Relaxed structures from a DFT study of these cases:
- the reaction EtOH → OEt* + H* (by O-H scission, opening one of the surface's Si-N bonds; EtOH = ethanol) on β-Si3N4(0001) with 6.0 OH and 6.0 NH per nm²
- the reaction OH* + EtOH → OEt* + H2O (EtOH = ethanol) on β-Si3N4(0001) with 6.0 OH and 6.0 NH per nm²
- ethanol adsorbed on β-Si3N4(0001) with 6.0 OH and 6.0 NH per nm²

They can include metastable forms and reference structures, such as a clean host or a free molecule. Learned potentials proposed many of the starting structures, and made any amorphous part.

A slab (C2H40N60O9Si45), relaxed in r2SCAN+rVV10 with the first 60 atoms held:
156
Lattice="13.1581 0 0 -6.5791 11.3953 0 0 0 27.5" pbc="T T F"
H 10.907 0.976 6
H 6.859 1.361 6
H 1.971 1.461 6
H 4.328 4.775 6
H 0.28 5.159 6
H 8.55 5.26 6
H -2.251 8.573 6
H 6.859 8.958 6
H 1.971 9.058 6
H 4.546 1.866 6.36
H -0.657 2.727 6.36
H 9.269 3.005 6.359
H -2.033 5.664 6.36
H 5.922 6.525 6.36
H 2.689 6.803 6.359
H 4.546 9.463 6.36
H -0.657 10.323 6.36
H -3.89 10.602 6.359
N 8.772 0 7.197
Si 10.487 0.212 7.197
Si 7.731 1.379 7.197
Si 1.52 2.207 7.197
N -0.203 2.392 7.197
N 4.609 2.426 7.197
N 8.752 2.779 7.197
N 2.193 3.798 7.197
Si 3.908 4.011 7.197
Si 1.152 5.177 7.197
Si 8.099 6.006 7.197
N -1.97 6.225 7.197
N 6.376 6.191 7.197
N 2.173 6.577 7.197
N -4.386 7.597 7.197
Si -2.672 7.809 7.197
Si 7.731 8.975 7.197
Si 1.52 9.804 7.197
N -0.203 9.989 7.197
N 4.609 10.023 7.197
N -4.406 10.375 7.197
N 4.386 0 8.649
N 10.985 1.02 8.649
N 1.97 1.372 8.649
N 6.783 1.406 8.649
Si 5.059 1.591 8.649
Si -1.152 2.42 8.649
Si 9.251 3.586 8.649
N -2.193 3.799 8.649
N 4.406 4.818 8.649
N 0.203 5.205 8.649
N 8.549 5.171 8.649
Si -1.52 5.389 8.649
Si 5.427 6.218 8.649
Si 2.672 7.384 8.649
N 4.386 7.597 8.649
N -2.173 8.617 8.649
N 1.97 8.969 8.649
N 6.782 9.003 8.649
Si 5.059 9.188 8.649
Si -1.152 10.017 8.649
Si -3.908 11.183 8.649
N 8.772 0 10.122
Si 10.493 0.197 10.098
Si 7.741 1.391 10.097
Si 1.509 2.211 10.101
N -0.218 2.396 10.101
N 4.614 2.413 10.096
N 8.769 2.789 10.099
N 2.193 3.802 10.121
Si 3.913 3.999 10.096
Si 1.159 5.192 10.097
Si 8.085 6.007 10.098
N -1.966 6.207 10.098
N 6.358 6.191 10.099
N 2.185 6.592 10.1
N -4.383 7.594 10.118
Si -2.665 7.797 10.101
Si 7.739 8.982 10.097
Si 1.501 9.807 10.098
N -0.224 9.996 10.102
N 4.614 10.005 10.099
N -4.399 10.389 10.1
N 10.997 0.994 11.549
N 6.8 1.432 11.548
N 4.414 4.797 11.547
N 0.217 5.231 11.549
N 8.52 5.168 11.548
N 6.792 8.985 11.538
N 1.959 1.39 11.557
Si 5.079 1.587 11.556
Si -1.162 2.403 11.563
Si 9.247 3.602 11.562
Si -1.506 5.39 11.564
Si 5.416 6.207 11.562
Si 2.663 7.407 11.562
N -2.165 8.593 11.553
N 1.94 8.976 11.55
Si 5.08 9.18 11.56
Si -1.173 10.005 11.567
Si -3.922 11.197 11.568
N 4.382 0.006 11.658
N -2.189 3.797 11.665
N 4.382 7.595 11.662
N -4.448 10.322 12.924
Si 10.472 0.219 13.016
Si 7.731 1.359 13.016
Si 1.543 2.22 13.015
N -0.162 2.418 12.975
N 4.569 2.45 12.963
N 8.763 2.73 12.968
Si 3.889 4.027 13.009
Si 1.148 5.169 13.012
Si 8.114 6.008 13.017
N -2.021 6.246 12.966
N 6.406 6.206 12.974
N 2.177 6.539 12.971
Si -2.698 7.834 13.028
Si 7.726 8.948 13.01
Si 1.533 9.817 13.018
N -0.168 10.023 12.968
N 4.568 10.039 12.964
N 2.189 3.81 13.149
N 8.765 7.587 13.144
N 8.774 0.002 13.15
H 4.091 1.81 13.595
H 9.534 2.636 13.629
H -0.473 3.143 13.62
H -2.494 5.626 13.623
H 2.948 6.446 13.631
H 6.111 6.93 13.629
H 4.114 9.417 13.632
H -0.486 10.718 13.642
H -4.031 10.63 13.794
H 11.86 1.4 14.214
H 6.013 1.969 14.216
H 8.448 4.223 14.238
H 5.261 5.203 14.24
H -0.579 5.761 14.215
H 1.863 8.038 14.247
O 10.945 1.087 14.317
O 6.743 1.335 14.316
O 2.106 1.35 14.285
O 4.347 4.882 14.323
O 0.161 5.136 14.314
O 8.635 5.172 14.319
O -2.218 8.654 14.348
O 6.75 8.903 14.32
H -1.304 8.966 14.272
O 2.054 8.986 14.323
H 6.046 9.567 14.264
C 2.287 1.858 15.621
H 2.963 2.719 15.593
H 0.526 3.103 15.782
H 2.778 1.055 16.174
H 0.277 1.405 16.266
C 0.979 2.241 16.275
H 1.159 2.519 17.315

A slab (C2H40N60O9Si45), relaxed in r2SCAN+rVV10 with the first 60 atoms held:
156
Lattice="13.1581 0 0 -6.5791 11.3953 0 0 0 27.5" pbc="T T F"
H 10.907 0.976 6
H 6.859 1.361 6
H 1.971 1.461 6
H 4.328 4.775 6
H 0.28 5.159 6
H 8.55 5.26 6
H -2.251 8.573 6
H 6.859 8.958 6
H 1.971 9.058 6
H 4.546 1.866 6.36
H -0.657 2.727 6.36
H 9.268 3.005 6.359
H -2.033 5.664 6.36
H 5.922 6.525 6.36
H 2.69 6.803 6.359
H 4.546 9.463 6.36
H -0.657 10.323 6.36
H -3.89 10.602 6.359
N 8.772 0 7.197
Si 10.487 0.212 7.197
Si 7.731 1.378 7.197
Si 1.52 2.207 7.197
N -0.203 2.392 7.197
N 4.609 2.426 7.197
N 8.752 2.779 7.197
N 2.193 3.798 7.197
Si 3.908 4.011 7.197
Si 1.152 5.177 7.197
Si 8.099 6.006 7.197
N -1.97 6.225 7.197
N 6.376 6.19 7.197
N 2.173 6.577 7.197
N -4.386 7.597 7.197
Si -2.672 7.809 7.197
Si 7.731 8.975 7.197
Si 1.52 9.804 7.197
N -0.203 9.989 7.197
N 4.609 10.023 7.197
N -4.406 10.375 7.197
N 4.386 0 8.649
N 10.985 1.02 8.649
N 1.97 1.372 8.649
N 6.782 1.406 8.649
Si 5.059 1.591 8.649
Si -1.152 2.42 8.649
Si 9.251 3.586 8.649
N -2.193 3.798 8.649
N 4.406 4.818 8.649
N 0.203 5.205 8.649
N 8.549 5.171 8.649
Si -1.52 5.39 8.649
Si 5.427 6.218 8.649
Si 2.672 7.384 8.649
N 4.386 7.597 8.649
N -2.173 8.617 8.649
N 1.97 8.969 8.649
N 6.782 9.003 8.649
Si 5.059 9.188 8.649
Si -1.152 10.017 8.649
Si -3.908 11.183 8.649
N 8.772 0 10.122
Si 10.493 0.198 10.099
Si 7.74 1.391 10.098
Si 1.509 2.212 10.098
N -0.218 2.396 10.102
N 4.614 2.412 10.097
N 8.768 2.789 10.099
N 2.192 3.803 10.119
Si 3.913 3.999 10.096
Si 1.159 5.192 10.098
Si 8.085 6.007 10.099
N -1.967 6.207 10.099
N 6.358 6.192 10.099
N 2.184 6.592 10.101
N -4.384 7.594 10.117
Si -2.665 7.797 10.101
Si 7.738 8.982 10.097
Si 1.501 9.807 10.098
N -0.223 9.995 10.102
N 4.613 10.005 10.1
N -4.399 10.388 10.099
N 6.799 1.431 11.549
N 4.414 4.797 11.547
N 0.216 5.231 11.549
N 8.52 5.169 11.549
N 6.792 8.986 11.539
N 10.998 0.994 11.551
N 1.962 1.389 11.552
Si 5.078 1.587 11.557
Si -1.162 2.404 11.566
Si 9.246 3.602 11.563
Si -1.507 5.39 11.565
Si 5.415 6.207 11.562
Si 2.662 7.408 11.563
N -2.165 8.592 11.553
N 1.94 8.976 11.551
Si 5.08 9.18 11.561
Si -1.172 10.005 11.567
Si -3.92 11.195 11.566
N 4.383 0.005 11.656
N -2.19 3.797 11.666
N 4.381 7.595 11.663
N -4.445 10.322 12.923
Si 10.471 0.219 13.016
Si 7.729 1.359 13.017
Si 1.543 2.219 13.004
N -0.163 2.422 12.981
N 4.567 2.449 12.962
N 8.76 2.731 12.969
Si 3.888 4.025 13.008
Si 1.148 5.17 13.012
Si 8.113 6.009 13.018
N -2.02 6.248 12.967
N 6.406 6.208 12.974
N 2.173 6.542 12.973
Si -2.699 7.834 13.028
Si 7.726 8.951 13.011
Si 1.532 9.818 13.018
N -0.169 10.021 12.968
N 4.567 10.039 12.964
N 8.772 0.002 13.15
N 2.188 3.811 13.142
N 8.764 7.588 13.145
H 4.098 1.818 13.612
H 9.531 2.636 13.63
H -0.461 3.165 13.613
H -2.489 5.628 13.627
H 2.945 6.448 13.633
H 6.111 6.933 13.629
H 4.114 9.417 13.633
H -0.488 10.717 13.642
H -4.022 10.629 13.791
H 11.853 1.413 14.207
H 6.013 1.964 14.226
H 8.447 4.224 14.239
H 5.261 5.207 14.231
H -0.572 5.751 14.236
H 1.862 8.039 14.247
O 10.942 1.089 14.315
O 6.744 1.332 14.319
O 2.108 1.355 14.276
O 4.348 4.883 14.321
O 0.166 5.122 14.318
O 8.633 5.174 14.321
O -2.219 8.654 14.349
O 6.752 8.912 14.322
H -1.305 8.965 14.275
O 2.053 8.988 14.324
H 6.044 9.572 14.261
C 1.888 1.791 15.633
H 1.386 2.766 15.638
H 3.839 2.661 15.936
H 1.223 1.061 16.103
H 3.738 0.921 16.302
C 3.21 1.875 16.359
H 3.047 2.111 17.412

A slab (C2H42N60O10Si45), relaxed in r2SCAN+rVV10 with the first 60 atoms held:
159
Lattice="13.1581 0 0 -6.5791 11.3953 0 0 0 27.5" pbc="T T F"
H 10.907 0.976 6
H 6.859 1.361 6
H 1.971 1.461 6
H 4.328 4.775 6
H 0.28 5.159 6
H 8.55 5.26 6
H -2.251 8.573 6
H 6.859 8.958 6
H 1.971 9.058 6
H 4.546 1.866 6.36
H -0.657 2.727 6.36
H 9.268 3.005 6.359
H -2.033 5.664 6.36
H 5.922 6.525 6.36
H 2.69 6.803 6.359
H 4.546 9.463 6.36
H -0.657 10.323 6.36
H -3.89 10.602 6.359
N 8.772 0 7.197
Si 10.487 0.212 7.197
Si 7.731 1.378 7.197
Si 1.52 2.207 7.197
N -0.203 2.392 7.197
N 4.609 2.426 7.197
N 8.752 2.779 7.197
N 2.193 3.798 7.197
Si 3.908 4.011 7.197
Si 1.152 5.177 7.197
Si 8.099 6.006 7.197
N -1.97 6.225 7.197
N 6.376 6.19 7.197
N 2.173 6.577 7.197
N -4.386 7.597 7.197
Si -2.672 7.809 7.197
Si 7.731 8.975 7.197
Si 1.52 9.804 7.197
N -0.203 9.989 7.197
N 4.609 10.023 7.197
N -4.406 10.375 7.197
N 4.386 0 8.649
N 10.985 1.02 8.649
N 1.97 1.372 8.649
N 6.782 1.406 8.649
Si 5.059 1.591 8.649
Si -1.152 2.42 8.649
Si 9.251 3.586 8.649
N -2.193 3.798 8.649
N 4.406 4.818 8.649
N 0.203 5.205 8.649
N 8.549 5.171 8.649
Si -1.52 5.39 8.649
Si 5.427 6.218 8.649
Si 2.672 7.384 8.649
N 4.386 7.597 8.649
N -2.173 8.617 8.649
N 1.97 8.969 8.649
N 6.782 9.003 8.649
Si 5.059 9.188 8.649
Si -1.152 10.017 8.649
Si -3.908 11.183 8.649
Si 10.486 0.201 10.099
Si 7.74 1.391 10.096
Si 1.504 2.211 10.095
N -0.221 2.392 10.101
N 4.611 2.411 10.098
N 8.761 2.794 10.099
N 2.193 3.8 10.125
Si 3.913 4 10.1
Si 1.161 5.192 10.101
Si 8.083 6.006 10.098
N -1.963 6.206 10.102
N 6.358 6.199 10.101
N 2.191 6.588 10.101
N -4.385 7.594 10.117
Si -2.664 7.793 10.096
Si 7.739 8.982 10.101
Si 1.505 9.804 10.098
N -0.221 9.992 10.098
N 4.619 10.011 10.102
N -4.391 10.383 10.098
N 2.188 11.393 10.111
N 10.957 1.014 11.545
N 1.962 1.377 11.542
N 6.797 1.437 11.546
N -2.162 8.591 11.547
N 1.937 8.967 11.548
Si -3.901 11.201 11.548
Si 5.08 1.589 11.558
Si -1.172 2.398 11.564
Si 9.243 3.603 11.564
N 4.42 4.796 11.552
N 0.223 5.228 11.554
N 8.516 5.174 11.551
Si -1.498 5.379 11.566
Si 5.412 6.214 11.563
Si 2.669 7.404 11.567
N 6.807 9.024 11.56
Si 5.083 9.203 11.576
Si -1.158 9.998 11.562
N 10.962 3.798 11.66
N 4.39 7.609 11.667
N -2.185 11.394 11.658
N -0.152 2.401 12.932
Si 10.456 0.237 13.02
Si 7.725 1.362 13.013
Si 1.531 2.221 12.998
N 4.565 2.443 12.965
N 8.753 2.739 12.975
Si 3.894 4.023 13.019
Si 1.148 5.15 13.027
Si 8.115 6.024 13.013
N -2.011 6.237 12.971
N 6.411 6.235 12.972
N 2.185 6.52 12.965
Si -2.685 7.812 13.01
Si 7.736 8.97 13.026
Si 1.542 9.812 13.016
N -0.169 10.01 12.971
N 4.581 10.084 12.953
N -4.373 10.344 12.981
N 8.753 0.002 13.116
N -4.383 7.603 13.13
N 2.199 3.792 13.165
H 4.113 1.82 13.632
H 9.521 2.651 13.641
H -2.472 5.616 13.635
H 2.946 6.447 13.638
H 6.092 6.936 13.639
H -3.563 10.171 13.581
H -0.465 10.737 13.623
H -0.584 2.837 13.739
H 4.354 9.48 13.736
H 2.015 0.36 13.992
H 6.019 1.973 14.234
H 8.453 4.241 14.228
H 5.281 5.199 14.23
H -1.316 9.015 14.217
O 10.849 1.123 14.327
O 2.012 1.308 14.287
O 6.74 1.327 14.316
O 4.369 4.879 14.325
O 0.187 5.139 14.343
O 8.632 5.193 14.319
H -0.545 5.77 14.264
H 1.855 8.039 14.257
O -2.23 8.694 14.309
O 2.043 8.987 14.33
O 6.8 8.949 14.359
H 6.525 9.827 14.687
H 11.652 0.84 14.816
H 0.613 0.665 15.27
O 13.02 0.101 15.545
H -5.089 9.732 16.788
C 6.551 11.254 16.964
H -4.456 11.368 17.053
H 5.743 10.561 17.203
C -5.256 10.673 17.316
H -0.212 0.794 17.501
H -5.197 10.483 18.389
